Relaxed structures from a DFT study of Be on In's site at the In core of the 30° Shockley partial in InP (F-43m)

They can include metastable forms and reference structures, such as a clean host or a free molecule. Learned potentials proposed many of the starting structures, and made any amorphous part.

The host alone in the perfect supercell (288 In and 288 P atoms), relaxed in r2SCAN:
576
Lattice="21.7031 -20.4618 0 21.7031 20.4618 0 0 0 16.707" pbc="T T T"
P 21.703 -17.904 0
In 24.114 -17.052 0
P 16.88 -14.494 0
P 24.114 -14.494 0
In 19.292 -13.641 0
In 26.526 -13.641 0
P 12.057 -11.084 0
P 19.292 -11.084 0
P 26.526 -11.084 0
In 14.469 -10.231 0
In 21.703 -10.231 0
In 28.937 -10.231 0
P 14.469 -7.673 0
P 21.703 -7.673 0
P 28.937 -7.673 0
In 9.646 -6.821 0
In 16.88 -6.821 0
In 24.114 -6.821 0
In 31.349 -6.821 0
P 9.646 -4.263 0
P 16.88 -4.263 0
P 24.114 -4.263 0
P 31.349 -4.263 0
P 38.583 -4.263 0
In 4.823 -3.41 0
In 12.057 -3.41 0
In 19.292 -3.41 0
In 26.526 -3.41 0
In 33.76 -3.41 0
P 4.823 -0.853 0
P 12.057 -0.853 0
P 19.292 -0.853 0
P 26.526 -0.853 0
P 33.76 -0.853 0
P 40.995 -0.853 0
In 0 0 0
In 7.234 0 0
In 14.469 0 0
In 21.703 0 0
In 28.937 0 0
In 36.172 0 0
P 7.234 2.558 0
P 14.469 2.558 0
P 21.703 2.558 0
P 28.937 2.558 0
P 36.172 2.558 0
In 9.646 3.41 0
In 16.88 3.41 0
In 24.114 3.41 0
In 31.349 3.41 0
In 38.583 3.41 0
P 9.646 5.968 0
P 16.88 5.968 0
P 24.114 5.968 0
P 31.349 5.968 0
In 12.057 6.821 0
In 19.292 6.821 0
In 26.526 6.821 0
In 33.76 6.821 0
P 12.057 9.378 0
P 19.292 9.378 0
P 26.526 9.378 0
In 14.469 10.231 0
In 21.703 10.231 0
In 28.937 10.231 0
P 14.469 12.789 0
P 21.703 12.789 0
P 28.937 12.789 0
In 16.88 13.641 0
In 24.114 13.641 0
P 24.114 16.199 0
In 19.292 17.052 0
In 20.497 -17.052 2.088
P 20.497 -14.494 2.088
P 27.732 -14.494 2.088
In 15.674 -13.641 2.088
In 22.909 -13.641 2.088
P 15.674 -11.084 2.088
P 22.909 -11.083 2.088
P 30.143 -11.084 2.088
In 10.851 -10.231 2.088
In 18.086 -10.231 2.088
In 25.32 -10.231 2.088
P 10.851 -7.673 2.088
P 18.086 -7.673 2.088
P 25.32 -7.673 2.088
P 32.555 -7.673 2.088
In 13.263 -6.821 2.088
In 20.497 -6.821 2.088
In 27.732 -6.821 2.088
In 34.966 -6.821 2.088
P 6.029 -4.263 2.088
P 13.263 -4.263 2.088
P 20.497 -4.263 2.088
P 27.732 -4.263 2.088
P 34.966 -4.263 2.088
In 8.44 -3.41 2.088
In 15.674 -3.41 2.088
In 22.909 -3.41 2.088
In 30.143 -3.41 2.088
In 37.377 -3.41 2.088
P 1.206 -0.853 2.088
P 8.44 -0.853 2.088
P 15.674 -0.853 2.088
P 22.909 -0.853 2.088
P 30.143 -0.853 2.088
P 37.377 -0.853 2.088
In 3.617 0 2.088
In 10.851 0 2.088
In 18.086 0 2.088
In 25.32 0 2.088
In 32.555 0 2.088
In 39.789 0 2.088
P 3.617 2.558 2.088
P 10.851 2.558 2.088
P 18.086 2.558 2.088
P 25.32 2.558 2.088
P 32.555 2.558 2.088
P 39.789 2.558 2.088
In 6.029 3.41 2.088
In 13.263 3.41 2.088
In 20.497 3.41 2.088
In 27.732 3.41 2.088
In 34.966 3.41 2.088
P 13.263 5.968 2.088
P 20.497 5.968 2.088
P 27.732 5.968 2.088
P 34.966 5.968 2.088
In 8.44 6.821 2.088
In 15.674 6.821 2.088
In 22.909 6.821 2.088
In 30.143 6.821 2.088
P 15.674 9.378 2.088
P 22.909 9.378 2.088
P 30.143 9.378 2.088
In 10.851 10.231 2.088
In 18.086 10.231 2.088
In 25.32 10.231 2.088
P 18.086 12.789 2.088
P 25.32 12.789 2.088
In 20.497 13.641 2.088
In 27.732 13.641 2.088
P 20.497 16.199 2.088
In 22.909 17.052 2.088
P 21.703 -17.904 4.177
In 24.114 -17.052 4.177
P 16.88 -14.494 4.177
P 24.114 -14.494 4.177
In 19.292 -13.641 4.177
In 26.526 -13.641 4.177
P 12.057 -11.084 4.177
P 19.292 -11.084 4.177
P 26.526 -11.084 4.177
In 14.469 -10.231 4.177
In 21.703 -10.231 4.177
In 28.937 -10.231 4.177
P 14.469 -7.673 4.177
P 21.703 -7.673 4.177
P 28.937 -7.673 4.177
In 9.646 -6.821 4.177
In 16.88 -6.821 4.177
In 24.114 -6.821 4.177
In 31.349 -6.821 4.177
P 9.646 -4.263 4.177
P 16.88 -4.263 4.177
P 24.114 -4.263 4.177
P 31.349 -4.263 4.177
P 38.583 -4.263 4.177
In 4.823 -3.41 4.177
In 12.057 -3.41 4.177
In 19.292 -3.41 4.177
In 26.526 -3.41 4.177
In 33.76 -3.41 4.177
P 4.823 -0.853 4.177
P 12.057 -0.853 4.177
P 19.292 -0.853 4.177
P 26.526 -0.853 4.177
P 33.76 -0.853 4.177
P 40.995 -0.853 4.177
In 0 0 4.177
In 7.234 0 4.177
In 14.469 0 4.177
In 21.703 0 4.177
In 28.937 0 4.177
In 36.172 0 4.177
P 7.234 2.558 4.177
P 14.469 2.558 4.177
P 21.703 2.558 4.177
P 28.937 2.558 4.177
P 36.172 2.558 4.177
In 9.646 3.41 4.177
In 16.88 3.41 4.177
In 24.114 3.41 4.177
In 31.349 3.41 4.177
In 38.583 3.41 4.177
P 9.646 5.968 4.177
P 16.88 5.968 4.177
P 24.114 5.968 4.177
P 31.349 5.968 4.177
In 12.057 6.821 4.177
In 19.292 6.821 4.177
In 26.526 6.821 4.177
In 33.76 6.821 4.177
P 12.057 9.378 4.177
P 19.292 9.378 4.177
P 26.526 9.378 4.177
In 14.469 10.231 4.177
In 21.703 10.231 4.177
In 28.937 10.231 4.177
P 14.469 12.789 4.177
P 21.703 12.789 4.177
P 28.937 12.789 4.177
In 16.88 13.641 4.177
In 24.114 13.641 4.177
P 24.114 16.199 4.177
In 19.292 17.052 4.177
In 20.497 -17.052 6.265
P 20.497 -14.494 6.265
P 27.732 -14.494 6.265
In 15.674 -13.641 6.265
In 22.909 -13.641 6.265
P 15.674 -11.084 6.265
P 22.909 -11.083 6.265
P 30.143 -11.084 6.265
In 10.851 -10.231 6.265
In 18.086 -10.231 6.265
In 25.32 -10.231 6.265
P 10.851 -7.673 6.265
P 18.086 -7.673 6.265
P 25.32 -7.673 6.265
P 32.555 -7.673 6.265
In 13.263 -6.821 6.265
In 20.497 -6.821 6.265
In 27.732 -6.821 6.265
In 34.966 -6.821 6.265
P 6.029 -4.263 6.265
P 13.263 -4.263 6.265
P 20.497 -4.263 6.265
P 27.732 -4.263 6.265
P 34.966 -4.263 6.265
In 8.44 -3.41 6.265
In 15.674 -3.41 6.265
In 22.909 -3.41 6.265
In 30.143 -3.41 6.265
In 37.377 -3.41 6.265
P 1.206 -0.853 6.265
P 8.44 -0.853 6.265
P 15.674 -0.853 6.265
P 22.909 -0.853 6.265
P 30.143 -0.853 6.265
P 37.377 -0.853 6.265
In 3.617 0 6.265
In 10.851 0 6.265
In 18.086 0 6.265
In 25.32 0 6.265
In 32.555 0 6.265
In 39.789 0 6.265
P 3.617 2.558 6.265
P 10.851 2.558 6.265
P 18.086 2.558 6.265
P 25.32 2.558 6.265
P 32.555 2.558 6.265
P 39.789 2.558 6.265
In 6.029 3.41 6.265
In 13.263 3.41 6.265
In 20.497 3.41 6.265
In 27.732 3.41 6.265
In 34.966 3.41 6.265
P 13.263 5.968 6.265
P 20.497 5.968 6.265
P 27.732 5.968 6.265
P 34.966 5.968 6.265
In 8.44 6.821 6.265
In 15.674 6.821 6.265
In 22.909 6.821 6.265
In 30.143 6.821 6.265
P 15.674 9.378 6.265
P 22.909 9.378 6.265
P 30.143 9.378 6.265
In 10.851 10.231 6.265
In 18.086 10.231 6.265
In 25.32 10.231 6.265
P 18.086 12.789 6.265
P 25.32 12.789 6.265
In 20.497 13.641 6.265
In 27.732 13.641 6.265
P 20.497 16.199 6.265
In 22.909 17.052 6.265
P 21.703 -17.904 8.354
In 24.114 -17.052 8.354
P 16.88 -14.494 8.354
P 24.114 -14.494 8.354
In 19.292 -13.641 8.354
In 26.526 -13.641 8.354
P 12.057 -11.084 8.354
P 19.292 -11.084 8.354
P 26.526 -11.084 8.354
In 14.469 -10.231 8.354
In 21.703 -10.231 8.354
In 28.937 -10.231 8.354
P 14.469 -7.673 8.354
P 21.703 -7.673 8.354
P 28.937 -7.673 8.354
In 9.646 -6.821 8.354
In 16.88 -6.821 8.354
In 24.114 -6.821 8.354
In 31.349 -6.821 8.354
P 9.646 -4.263 8.354
P 16.88 -4.263 8.354
P 24.114 -4.263 8.354
P 31.349 -4.263 8.354
P 38.583 -4.263 8.354
In 4.823 -3.41 8.354
In 12.057 -3.41 8.354
In 19.292 -3.41 8.354
In 26.526 -3.41 8.354
In 33.76 -3.41 8.354
P 4.823 -0.853 8.354
P 12.057 -0.853 8.354
P 19.292 -0.853 8.354
P 26.526 -0.853 8.354
P 33.76 -0.853 8.354
P 40.995 -0.853 8.354
In 0 0 8.354
In 7.234 0 8.354
In 14.469 0 8.354
In 21.703 0 8.354
In 28.937 0 8.354
In 36.172 0 8.354
P 7.234 2.558 8.354
P 14.469 2.558 8.354
P 21.703 2.558 8.354
P 28.937 2.558 8.354
P 36.172 2.558 8.354
In 9.646 3.41 8.354
In 16.88 3.41 8.354
In 24.114 3.41 8.354
In 31.349 3.41 8.354
In 38.583 3.41 8.354
P 9.646 5.968 8.354
P 16.88 5.968 8.354
P 24.114 5.968 8.354
P 31.349 5.968 8.354
In 12.057 6.821 8.354
In 19.292 6.821 8.354
In 26.526 6.821 8.354
In 33.76 6.821 8.354
P 12.057 9.378 8.354
P 19.292 9.378 8.354
P 26.526 9.378 8.354
In 14.469 10.231 8.354
In 21.703 10.231 8.354
In 28.937 10.231 8.354
P 14.469 12.789 8.354
P 21.703 12.789 8.354
P 28.937 12.789 8.354
In 16.88 13.641 8.354
In 24.114 13.641 8.354
P 24.114 16.199 8.354
In 19.292 17.052 8.354
In 20.497 -17.052 10.442
P 20.497 -14.494 10.442
P 27.732 -14.494 10.442
In 15.674 -13.641 10.442
In 22.909 -13.641 10.442
P 15.674 -11.084 10.442
P 22.909 -11.083 10.442
P 30.143 -11.084 10.442
In 10.851 -10.231 10.442
In 18.086 -10.231 10.442
In 25.32 -10.231 10.442
P 10.851 -7.673 10.442
P 18.086 -7.673 10.442
P 25.32 -7.673 10.442
P 32.555 -7.673 10.442
In 13.263 -6.821 10.442
In 20.497 -6.821 10.442
In 27.732 -6.821 10.442
In 34.966 -6.821 10.442
P 6.029 -4.263 10.442
P 13.263 -4.263 10.442
P 20.497 -4.263 10.442
P 27.732 -4.263 10.442
P 34.966 -4.263 10.442
In 8.44 -3.41 10.442
In 15.674 -3.41 10.442
In 22.909 -3.41 10.442
In 30.143 -3.41 10.442
In 37.377 -3.41 10.442
P 1.206 -0.853 10.442
P 8.44 -0.853 10.442
P 15.674 -0.853 10.442
P 22.909 -0.853 10.442
P 30.143 -0.853 10.442
P 37.377 -0.853 10.442
In 3.617 0 10.442
In 10.851 0 10.442
In 18.086 0 10.442
In 25.32 0 10.442
In 32.555 0 10.442
In 39.789 0 10.442
P 3.617 2.558 10.442
P 10.851 2.558 10.442
P 18.086 2.558 10.442
P 25.32 2.558 10.442
P 32.555 2.558 10.442
P 39.789 2.558 10.442
In 6.029 3.41 10.442
In 13.263 3.41 10.442
In 20.497 3.41 10.442
In 27.732 3.41 10.442
In 34.966 3.41 10.442
P 13.263 5.968 10.442
P 20.497 5.968 10.442
P 27.732 5.968 10.442
P 34.966 5.968 10.442
In 8.44 6.821 10.442
In 15.674 6.821 10.442
In 22.909 6.821 10.442
In 30.143 6.821 10.442
P 15.674 9.378 10.442
P 22.909 9.378 10.442
P 30.143 9.378 10.442
In 10.851 10.231 10.442
In 18.086 10.231 10.442
In 25.32 10.231 10.442
P 18.086 12.789 10.442
P 25.32 12.789 10.442
In 20.497 13.641 10.442
In 27.732 13.641 10.442
P 20.497 16.199 10.442
In 22.909 17.052 10.442
P 21.703 -17.904 12.53
In 24.114 -17.052 12.53
P 16.88 -14.494 12.53
P 24.114 -14.494 12.53
In 19.292 -13.641 12.53
In 26.526 -13.641 12.53
P 12.057 -11.084 12.53
P 19.292 -11.084 12.53
P 26.526 -11.084 12.53
In 14.469 -10.231 12.53
In 21.703 -10.231 12.53
In 28.937 -10.231 12.53
P 14.469 -7.673 12.53
P 21.703 -7.673 12.53
P 28.937 -7.673 12.53
In 9.646 -6.821 12.53
In 16.88 -6.821 12.53
In 24.114 -6.821 12.53
In 31.349 -6.821 12.53
P 9.646 -4.263 12.53
P 16.88 -4.263 12.53
P 24.114 -4.263 12.53
P 31.349 -4.263 12.53
P 38.583 -4.263 12.53
In 4.823 -3.41 12.53
In 12.057 -3.41 12.53
In 19.292 -3.41 12.53
In 26.526 -3.41 12.53
In 33.76 -3.41 12.53
P 4.823 -0.853 12.53
P 12.057 -0.853 12.53
P 19.292 -0.853 12.53
P 26.526 -0.853 12.53
P 33.76 -0.853 12.53
P 40.995 -0.853 12.53
In 0 0 12.53
In 7.234 0 12.53
In 14.469 0 12.53
In 21.703 0 12.53
In 28.937 0 12.53
In 36.172 0 12.53
P 7.234 2.558 12.53
P 14.469 2.558 12.53
P 21.703 2.558 12.53
P 28.937 2.558 12.53
P 36.172 2.558 12.53
In 9.646 3.41 12.53
In 16.88 3.41 12.53
In 24.114 3.41 12.53
In 31.349 3.41 12.53
In 38.583 3.41 12.53
P 9.646 5.968 12.53
P 16.88 5.968 12.53
P 24.114 5.968 12.53
P 31.349 5.968 12.53
In 12.057 6.821 12.53
In 19.292 6.821 12.53
In 26.526 6.821 12.53
In 33.76 6.821 12.53
P 12.057 9.378 12.53
P 19.292 9.378 12.53
P 26.526 9.378 12.53
In 14.469 10.231 12.53
In 21.703 10.231 12.53
In 28.937 10.231 12.53
P 14.469 12.789 12.53
P 21.703 12.789 12.53
P 28.937 12.789 12.53
In 16.88 13.641 12.53
In 24.114 13.641 12.53
P 24.114 16.199 12.53
In 19.292 17.052 12.53
In 20.497 -17.052 14.619
P 20.497 -14.494 14.619
P 27.732 -14.494 14.619
In 15.674 -13.641 14.619
In 22.909 -13.641 14.619
P 15.674 -11.084 14.619
P 22.909 -11.083 14.619
P 30.143 -11.084 14.619
In 10.851 -10.231 14.619
In 18.086 -10.231 14.619
In 25.32 -10.231 14.619
P 10.851 -7.673 14.619
P 18.086 -7.673 14.619
P 25.32 -7.673 14.619
P 32.555 -7.673 14.619
In 13.263 -6.821 14.619
In 20.497 -6.821 14.619
In 27.732 -6.821 14.619
In 34.966 -6.821 14.619
P 6.029 -4.263 14.619
P 13.263 -4.263 14.619
P 20.497 -4.263 14.619
P 27.732 -4.263 14.619
P 34.966 -4.263 14.619
In 8.44 -3.41 14.619
In 15.674 -3.41 14.619
In 22.909 -3.41 14.619
In 30.143 -3.41 14.619
In 37.377 -3.41 14.619
P 1.206 -0.853 14.619
P 8.44 -0.853 14.619
P 15.674 -0.853 14.619
P 22.909 -0.853 14.619
P 30.143 -0.853 14.619
P 37.377 -0.853 14.619
In 3.617 0 14.619
In 10.851 0 14.619
In 18.086 0 14.619
In 25.32 0 14.619
In 32.555 0 14.619
In 39.789 0 14.619
P 3.617 2.558 14.619
P 10.851 2.558 14.619
P 18.086 2.558 14.619
P 25.32 2.558 14.619
P 32.555 2.558 14.619
P 39.789 2.558 14.619
In 6.029 3.41 14.619
In 13.263 3.41 14.619
In 20.497 3.41 14.619
In 27.732 3.41 14.619
In 34.966 3.41 14.619
P 13.263 5.968 14.619
P 20.497 5.968 14.619
P 27.732 5.968 14.619
P 34.966 5.968 14.619
In 8.44 6.821 14.619
In 15.674 6.821 14.619
In 22.909 6.821 14.619
In 30.143 6.821 14.619
P 15.674 9.378 14.619
P 22.909 9.378 14.619
P 30.143 9.378 14.619
In 10.851 10.231 14.619
In 18.086 10.231 14.619
In 25.32 10.231 14.619
P 18.086 12.789 14.619
P 25.32 12.789 14.619
In 20.497 13.641 14.619
In 27.732 13.641 14.619
P 20.497 16.199 14.619
In 22.909 17.052 14.619
